Relaxed surfaces of GaAsSi3Ge (P212121)

Miller indices refer to the conventional cell with roughly a = 5.3 Å, b = 5.3 Å, c = 18.9 Å. A slab's termination, or an adsorbate's site, needn't be the most stable one. Unless it was free, the lattice is the bulk crystal's, which may come from another functional.

A (112) slab (12 As, 12 Ga, 12 Ge and 36 Si atoms), relaxed in r2SCAN with the first 24 atoms held:
72
Lattice="7.4985 0 0 -0.0187 20.2407 0 0 0 22.9309" pbc="T T F"
As 2.843 6.129 10.512
As 6.625 6.119 10.543
Ga 4.73 7.719 10.452
Si 0.858 17.692 10.549
As 2.716 16.207 10.623
As 6.498 16.194 10.652
Si 2.114 2.276 11.039
Si 7.235 2.3 11.048
Si 3.487 12.371 11.101
Si 5.864 12.395 11.111
Si 0.957 9.474 11.195
Si 4.63 19.622 11.195
Si 0.984 7.145 11.619
Ga 3.525 4.078 11.733
Si 5.978 4.172 11.77
Ga 2.076 14.157 11.838
Ga 4.611 17.306 11.79
Si 7.121 14.25 11.875
Ge 2.77 0.36 12.299
Ge 6.531 0.36 12.286
Ge 2.828 10.45 12.36
Ge 6.59 10.46 12.351
Si 4.71 8.99 12.478
Si 0.884 19.09 12.459
As 6.513 7.454 6.709
As 2.95 7.381 6.801
As 2.712 17.521 7.022
As 6.505 17.57 6.95
Ga 0.96 8.536 7.52
Si 0.906 0.67 7.714
Si 4.639 18.596 7.696
Si 2.033 13.788 7.785
Si 5.796 3.748 7.93
Si 3.607 3.746 7.967
Si 4.756 8.323 8.038
Si 4.686 10.641 8.014
Si 7.342 13.838 8.06
Si 2.24 5.622 8.24
Ga 7.286 5.6 8.159
Ga 5.769 15.626 8.274
Ga 0.841 18.606 8.256
Si 3.319 15.665 8.35
Ge 2.739 1.694 8.772
Ge 6.565 1.685 8.779
Ge 2.814 11.808 8.852
Ge 6.58 11.756 8.871
Si 4.648 0.272 9
Si 0.966 10.34 9.031
Ga 1.041 6.269 13.913
As 6.572 4.763 14.007
Si 4.592 16.299 14.02
As 2.936 4.676 14.073
As 6.396 14.722 14.135
As 2.857 14.645 14.174
Si 5.793 1.023 14.544
Si 3.411 1.129 14.543
Si 4.751 7.89 14.574
Si 7.342 10.979 14.609
Si 2.205 11.104 14.607
Ga 0.918 15.932 14.666
Si 0.853 18.28 14.668
Ga 0.054 2.642 14.771
Ga 5.537 12.499 14.952
Si 4.74 5.634 15.344
Ge 6.242 19.104 15.328
Ge 2.938 19.175 15.339
Ge 6.841 8.79 15.396
Ge 2.691 8.877 15.406
Si 2.271 2.911 15.576
Si 3.32 12.851 15.763
Si 4.569 17.623 15.988
Si 1.044 7.371 16.155

A (014) slab (12 As, 12 Ga, 12 Ge and 36 Si atoms), relaxed in r2SCAN:
72
Lattice="5.3089 0 0 0 28.3224 0 0 0 22.8374" pbc="T T F"
As 1.32 21.134 6.849
As 1.248 6.8 6.854
Si 0.503 11.429 7.014
Si 0.519 25.716 6.996
Si 4.79 1.284 7.183
Si 4.776 15.345 7.22
Ge 1.065 13.652 7.505
Si 1.971 19.006 7.546
Ge 1.134 27.938 7.499
Ga 1.961 4.663 7.688
Ga 2.964 8.179 7.946
Si 2.878 22.491 7.921
Ga 0.374 17.306 8.233
Si 2.198 10.413 8.33
Si 2.194 24.662 8.289
Si 0.397 3.01 8.482
Si 3.232 14.136 8.509
Si 3.276 28.286 8.474
Si 4.989 6.937 8.66
Ge 4.081 11.856 8.686
Ga 4.864 21.32 8.708
Ge 4.132 26.038 8.675
As 3.956 19.03 8.79
As 4.096 4.717 8.881
Ge 1.37 9.884 10.532
As 1.392 17.032 10.501
Ge 1.436 24.066 10.532
Ga 2.267 0.462 10.628
Si 2.288 14.815 10.589
As 1.367 2.758 10.654
Si 0.54 7.63 10.763
Si 0.6 21.843 10.788
Si 4.87 11.404 10.908
Si 4.9 25.582 10.927
Si 3.152 18.584 10.997
Ga 3.201 4.38 11.179
Ga 0.546 13.443 11.659
Si 0.498 27.561 11.841
Si 2.216 6.419 11.929
Si 2.246 20.564 11.91
Si 3.254 24.302 12.05
Si 3.194 10.193 12.075
Si 4.942 3.008 12.249
As 4.021 15.065 12.183
Ga 4.921 17.361 12.209
As 4.047 0.791 12.336
Ge 4.024 7.939 12.305
Ge 4.091 22.079 12.305
As 1.441 13.106 13.957
As 1.302 27.115 14.048
Ga 2.21 24.825 14.13
Ge 1.427 5.967 14.151
Si 2.335 10.886 14.177
Ge 1.477 20.107 14.163
Si 0.577 3.687 14.328
Si 3.052 14.813 14.355
Si 0.622 17.859 14.364
Si 4.853 7.41 14.507
Si 4.848 21.484 14.548
Ga 3.029 0.517 14.605
Ga 0.31 9.644 14.891
Si 0.223 23.655 14.916
Ga 4.616 13.16 15.149
Ge 3.72 4.171 15.332
Ge 3.788 18.207 15.339
Si 4.625 27.139 15.291
Si 2.122 2.478 15.617
Si 2.135 16.539 15.655
Si 3.158 6.394 15.823
Si 3.174 20.429 15.841
As 3.903 11.023 15.984
As 3.974 25.011 15.989

A (112) slab (12 As, 12 Ga, 12 Ge and 36 Si atoms), relaxed in r2SCAN with the first 30 atoms held:
72
Lattice="7.4985 0 0 -0.0187 20.2407 0 0 0 24.3684" pbc="T T F"
Ge 2.772 1.749 10.26
Ge 6.509 1.749 10.273
Ge 2.831 11.849 10.325
Ge 6.568 11.839 10.334
Si 4.643 0.238 10.433
Si 0.952 10.379 10.452
Ga 4.73 7.719 11.909
As 2.843 6.129 11.969
As 6.625 6.119 12
Si 0.858 17.692 12.005
As 2.716 16.207 12.079
As 6.498 16.194 12.109
Si 2.114 2.276 12.495
Si 7.235 2.3 12.505
Si 3.487 12.371 12.558
Si 5.864 12.395 12.567
Si 0.957 9.474 12.651
Si 4.63 19.622 12.651
Si 0.984 7.145 13.076
Ga 3.525 4.078 13.189
Si 5.978 4.172 13.227
Ga 4.611 17.306 13.246
Ga 2.076 14.157 13.294
Si 7.121 14.25 13.332
Ge 6.531 0.36 13.742
Ge 2.77 0.36 13.755
Ge 2.828 10.45 13.817
Ge 6.59 10.46 13.808
Si 4.71 8.99 13.935
Si 0.884 19.09 13.916
As 6.504 7.468 8.161
Si 4.795 12.744 8.232
As 2.948 7.404 8.265
As 6.538 17.591 8.375
As 2.711 17.523 8.47
Si 2.578 13.676 8.789
Si 6.928 13.659 8.78
Ga 0.951 8.568 8.955
Si 4.653 18.578 9.106
Si 0.893 0.704 9.312
Si 3.577 3.77 9.336
Si 4.684 10.681 9.328
Si 5.763 3.812 9.436
Si 4.758 8.339 9.51
Ga 7.292 5.63 9.604
Si 2.236 5.647 9.692
Ga 5.833 15.626 9.74
Ga 0.849 18.611 9.713
Si 3.38 15.68 9.811
Ga 0.903 6.708 15.436
As 6.647 4.823 15.465
Si 4.618 16.243 15.474
As 2.679 4.797 15.553
As 2.876 14.603 15.642
As 6.409 14.627 15.614
Si 5.776 0.997 15.996
Si 3.392 1.118 15.993
Si 4.646 5.895 15.975
Si 7.37 10.723 16.083
Si 2.207 11.039 16.058
Ga 0.918 15.876 16.101
Si 0.858 18.239 16.103
Si 4.782 8.169 16.196
Ga 0.017 2.614 16.291
Ga 5.579 12.303 16.435
Ge 6.27 19.083 16.805
Ge 2.913 19.16 16.823
Ge 2.456 8.768 16.897
Si 2.262 2.918 17.067
Ge 7.289 8.446 17.08
Si 3.357 12.77 17.196
Si 4.573 17.627 17.41

A (001) slab (4 As, 4 Ga, 4 Ge and 12 Si atoms), relaxed in r2SCAN with the first 12 atoms held:
24
Lattice="5.2956 0 0 0 5.3089 0 0 0 30.8353" pbc="T T F"
Ga 4.52 2.185 11.558
Si 0.957 0.448 11.659
As 2.731 1.304 13.012
As 0.083 4.005 13.011
Si 3.605 4.861 14.364
Ga 1.872 3.124 14.465
Si 4.476 0.458 16.37
Si 0.86 2.142 16.396
Ge 2.656 1.279 17.714
Ge 5.287 3.933 17.709
Si 1.788 4.796 19.027
Si 3.467 3.113 19.053
Si 0.977 2.349 6.728
Si 4.757 0.837 7.502
Ge 2.584 1.407 8.301
Ge 0.045 3.98 8.291
Si 3.511 3.178 9.628
Si 1.839 4.85 9.662
Ga 0.771 0.466 20.963
Si 4.336 2.2 21.057
As 2.532 1.403 22.444
As 5.257 3.916 22.42
Ga 3.071 4.507 23.366
Si 1.448 2.856 24.082

A (100) slab (8 As, 8 Ga, 8 Ge and 24 Si atoms), relaxed in r2SCAN:
48
Lattice="5.2956 0 0 0 18.8005 0 0 0 25.5836" pbc="T T F"
Si 3.058 17.695 7.554
Si 1.641 0.727 7.691
Ge 0.207 9.765 8.363
Ga 1.735 3.044 8.517
As 5.281 13.73 8.516
As 0.016 4.838 8.643
Ge 4.957 18.734 8.669
Si 1.281 11.858 8.98
Si 1.63 17.476 9.501
Ga 3.565 12.423 9.737
Si 3.699 3.514 9.817
Si 1.271 8.44 10.031
Ga 0.83 15.262 10.347
Si 0.806 6.118 10.547
Si 4.443 1.394 10.551
Si 4.776 10.402 10.702
Ge 2.642 18.745 11.305
As 2.668 4.867 11.467
As 2.724 13.99 11.49
Ge 2.771 9.397 11.65
Si 0.901 1.337 12.144
Si 4.481 15.387 12.232
Ga 4.506 6.143 12.411
Si 0.997 10.766 12.505
Si 3.645 17.435 13.078
Ga 1.858 3.257 13.173
Si 3.549 8.064 13.44
Si 1.833 12.814 13.352
Ge 0.123 0.003 13.934
As 0.02 4.534 14.117
As 0.076 14.211 14.093
Ge 5.29 9.456 14.279
Si 2.129 17.798 14.882
Si 3.453 3.283 15.036
Si 1.795 8.006 15.033
Ga 3.478 12.939 15.236
Si 3.919 0.96 15.553
Si 1.051 5.886 15.766
Ga 0.917 15.778 15.846
Si 4.278 10.724 16.083
Si 3.929 16.343 16.603
As 2.664 4.563 16.941
Ge 2.309 9.466 16.915
Ga 4.383 6.356 17.067
As 2.633 14.471 17.068
Ge 2.855 18.436 17.221
Si 4.289 8.674 17.892
Si 0.41 10.505 18.029

A (104) slab (12 As, 12 Ga, 12 Ge and 36 Si atoms), relaxed in r2SCAN:
72
Lattice="5.2956 0 0 0 28.362 0 0 0 22.8058" pbc="T T F"
As 5.215 20.09 6.841
Si 4.483 1.262 6.916
As 0.009 6.079 6.862
Si 3.406 11.741 7.062
Si 4.456 15.603 7.067
Si 3.44 25.711 7.097
Ge 5.095 27.397 7.401
Ge 5.038 13.374 7.557
Ga 0.554 22.289 7.647
Si 0.685 8.131 7.69
Ga 1.681 4.531 7.846
Si 1.485 18.828 7.975
Si 0.877 2.316 8.207
Ga 4.406 9.919 8.261
Si 0.828 16.644 8.38
Si 4.308 23.975 8.417
Si 1.931 27.033 8.386
Si 1.929 12.96 8.501
Ge 2.78 0.915 8.599
Si 3.63 5.869 8.587
Ge 2.744 15.246 8.741
Ga 3.54 19.957 8.745
As 2.754 8.082 8.762
As 2.672 22.29 8.875
Ge 0.065 2.941 10.391
As 0.132 10.108 10.544
Ga 0.881 26.551 10.52
Si 1.064 12.301 10.629
Ge 0.08 17.227 10.627
As 5.293 24.23 10.583
Si 4.562 5.207 10.661
Si 3.535 1.427 10.839
Si 4.514 19.434 10.866
Si 3.562 15.689 10.953
Ga 1.936 8.48 11.118
Si 1.782 22.691 11.055
Ga 4.584 13.651 11.688
Si 4.43 27.802 11.75
Si 1.866 2.697 11.94
Si 0.914 6.442 11.853
Si 0.887 20.704 11.966
Si 1.914 16.924 12.145
Ge 2.728 4.904 12.179
Si 3.712 9.83 12.177
As 2.645 26.263 12.223
As 2.78 12.023 12.262
Ga 3.529 23.942 12.285
Ge 2.713 19.19 12.415
As 0.024 28.203 13.931
As 0.106 14.049 14.044
Ga 0.892 2.174 14.06
Ge 0.096 6.884 14.065
Si 0.983 16.262 14.219
Ge 0.133 21.215 14.207
Si 4.577 9.171 14.304
Si 3.475 5.487 14.426
Si 4.579 23.46 14.419
Si 1.66 26.517 14.388
Ga 1.759 12.212 14.545
Si 3.525 19.815 14.599
Si 4.132 3.303 14.83
Ga 4.328 17.6 14.959
Si 3.333 14 15.116
Ge 2.391 8.757 15.249
Ga 3.201 28.204 15.159
Ge 2.447 23.095 15.404
Si 1.809 6.528 15.738
Si 0.758 10.39 15.743
Si 0.792 24.782 15.709
As 2.656 16.052 15.944
Si 1.835 20.869 15.889
As 2.567 2.041 15.965

A (111) slab (12 As, 12 Ga, 12 Ge and 36 Si atoms), relaxed in r2SCAN with the first 28 atoms held:
72
Lattice="7.4985 0 0 3.7399 19.1707 0 0 0 25.1666" pbc="T T F"
Si 2.114 1.846 10.647
Si 7.235 1.872 10.652
Si 4.71 8.71 10.843
Ga 3.525 3.745 11.002
Si 5.978 3.844 11.021
Si 4.617 16.184 11.041
Si 8.389 18.199 11.326
As 6.474 14.737 11.384
As 10.256 14.729 11.415
Ge 2.77 0.191 12.234
Ge 6.531 0.188 12.221
Ga 8.37 16.029 12.332
Si 7.245 11.052 12.551
Si 9.623 11.077 12.556
Si 4.643 17.905 12.666
Ga 8.488 6.359 12.758
Ga 5.834 12.941 12.951
Si 3.381 13.04 12.971
As 2.885 4.802 13.138
As 6.601 4.807 13.106
Si 4.716 8.22 13.169
Si 4.742 6.007 14.01
Ge 2.85 9.399 14.127
Ge 6.587 9.392 14.138
Si 3.495 1.139 14.329
Si 5.873 1.113 14.324
Si 8.469 7.977 14.52
Ga 7.283 3.011 14.679
Si 5.719 2.6 6.998
Si 2.271 4.786 7.064
Si 3.579 2.897 7.531
Ga 7.547 4.051 7.518
As 10.254 15.397 7.496
As 6.482 15.353 7.581
Si 4.622 18.849 7.86
Si 8.399 16.547 8.058
Ge 2.77 0.88 8.501
Ge 6.495 0.929 8.528
Ga 4.602 16.603 8.599
Si 8.38 18.662 9.011
Si 8.448 8.904 9.222
Si 5.765 11.862 9.201
Ga 9.537 13.728 9.189
Si 3.575 11.906 9.298
Si 7.087 13.787 9.256
As 2.695 5.468 9.372
As 6.717 5.481 9.416
Ga 4.681 6.742 9.601
Si 8.466 6.842 10.355
Ge 2.733 10.001 10.425
Ge 6.675 10.02 10.419
Si 2.263 3.11 14.72
Si 8.371 15.508 14.727
Si 4.729 17.549 14.994
As 6.64 13.873 15.135
As 10.175 13.959 15.091
Ga 4.711 15.238 15.369
Ge 10.008 18.259 15.48
Ge 6.541 18.723 16.018
Si 3.6 10.362 16.246
Si 5.964 10.484 16.222
Ga 9.304 11.936 16.276
Ga 4.763 5.485 16.4
Si 8.283 17.108 16.472
Si 8.499 7.476 16.827
As 2.881 3.912 16.878
As 6.591 3.903 16.931
Si 8.453 5.157 16.866
Si 7.09 12.41 17.023
Ge 3.144 8.369 17.439
Ge 6.388 8.458 17.433
Si 4.796 7.018 18.372

A (101) slab (8 As, 8 Ga, 8 Ge and 24 Si atoms), relaxed in r2SCAN with the first 18 atoms held:
48
Lattice="5.2956 0 0 0 19.5357 0 0 0 24.0669" pbc="T T F"
Si 1.691 13.111 10.278
Si 1.788 18.131 10.62
As 2.731 4.877 10.734
As 5.212 14.646 10.734
Si 4.476 1.415 10.833
Ga 4.52 6.516 11.186
Si 3.507 8.641 11.607
Ge 2.656 0.345 11.988
Ga 3.423 13.486 11.976
Ge 0.008 10.144 12.079
Ga 0.776 16.539 12.09
Si 0.86 1.848 12.46
Ga 1.872 3.973 12.881
Si 1.828 9.074 13.234
As 0.083 5.612 13.333
As 2.565 15.379 13.333
Si 4.436 11.894 13.447
Si 4.339 16.914 13.789
Ge 4.962 8.232 6.702
Si 1.784 18.148 7.495
Ga 1.111 15.82 7.884
As 5.194 4.098 8.002
As 2.596 13.863 8.12
Si 1.275 7.825 8.349
Si 4.794 9.843 8.402
Ga 1.332 2.168 8.669
Si 4.211 15.475 8.771
Si 3.495 17.721 9.042
Ge 0.144 19.317 9.267
Si 3.574 3.088 9.449
Si 0.843 5.782 9.496
Ge 2.704 9.415 9.501
Si 0.922 10.906 9.984
Si 3.569 19.119 14.083
Ge 0.056 1.075 14.566
Si 3.491 4.707 14.571
Si 0.926 7.401 14.618
Ge 2.791 10.708 14.8
Si 0.847 12.304 15.025
Si 1.563 14.55 15.296
Ga 3.98 8.321 15.398
Si 2.146 0.646 15.665
Si 3.923 2.664 15.718
As 5.244 16.161 15.947
As 2.546 6.391 16.065
Ga 3.759 14.205 16.183
Si 4.432 11.877 16.571
Ge 2.314 2.258 17.365

A (110) slab (12 As, 12 Ga, 12 Ge and 36 Si atoms), relaxed in r2SCAN with the first 24 atoms held:
72
Lattice="7.4985 0 0 0 18.8005 0 0 0 24.0898" pbc="T T F"
Ga 4.748 6.154 10.719
Si 0.909 17.485 10.748
Si 0.976 8.059 10.758
Si 4.635 15.453 10.863
Ge 6.528 0.003 11.411
As 2.861 4.699 11.364
As 6.643 4.701 11.396
Ge 2.791 18.798 11.399
Ge 2.847 9.398 11.479
Ge 6.608 9.403 11.467
As 2.776 14.099 11.514
As 6.493 14.101 11.482
Si 1.003 6.053 12.015
Si 4.729 8.085 12.13
Si 4.662 17.459 12.12
Ga 0.89 15.554 12.159
Si 2.133 1.315 13.28
Si 7.254 1.341 13.28
Ga 3.543 3.246 13.257
Si 5.997 3.347 13.257
Si 2.143 10.741 13.347
Si 7.264 10.715 13.347
Ga 5.853 12.647 13.37
Si 3.4 12.748 13.371
Si 4.623 17.375 6.797
Si 4.757 7.909 7.134
As 6.515 4.501 7.328
As 2.968 4.494 7.445
As 2.79 14.051 7.515
As 6.499 14.044 7.61
Ga 0.961 5.807 7.65
Si 0.928 15.279 7.844
Ge 6.254 18.536 7.992
Ge 3.005 18.584 7.969
Ge 3.077 9.118 8.142
Ge 6.423 9.16 8.121
Si 4.783 5.822 8.273
Si 0.992 8.052 8.397
Ga 4.61 15.481 8.407
Si 0.892 17.524 8.381
Si 2.237 3.42 9.441
Ga 7.286 3.363 9.394
Ga 2.083 12.774 9.521
Si 3.512 1.449 9.606
Si 5.871 1.434 9.592
Si 7.138 12.843 9.553
Si 3.506 10.858 9.656
Si 5.871 10.873 9.667
Ga 1.008 6.062 14.443
Si 4.732 7.945 14.493
Si 4.648 17.612 14.469
Si 0.908 15.596 14.605
As 6.554 4.764 15.112
As 2.929 4.724 15.182
Ge 2.996 9.435 15.237
As 2.68 14.095 15.238
Ge 2.663 18.708 15.19
Ge 6.611 18.757 15.201
Si 0.995 8.228 15.35
Ge 6.485 9.391 15.253
As 6.665 14.064 15.277
Ga 4.703 15.42 15.27
Si 4.734 6.099 15.99
Si 0.884 17.384 16.14
Si 3.554 1.727 16.456
Ga 0.005 3.01 16.596
Si 5.79 11.213 16.611
Ga 1.829 12.335 16.817
Si 5.732 1.438 16.865
Si 3.65 10.803 17.08
Si 2.249 3.513 17.172
Si 7.108 12.972 17.417
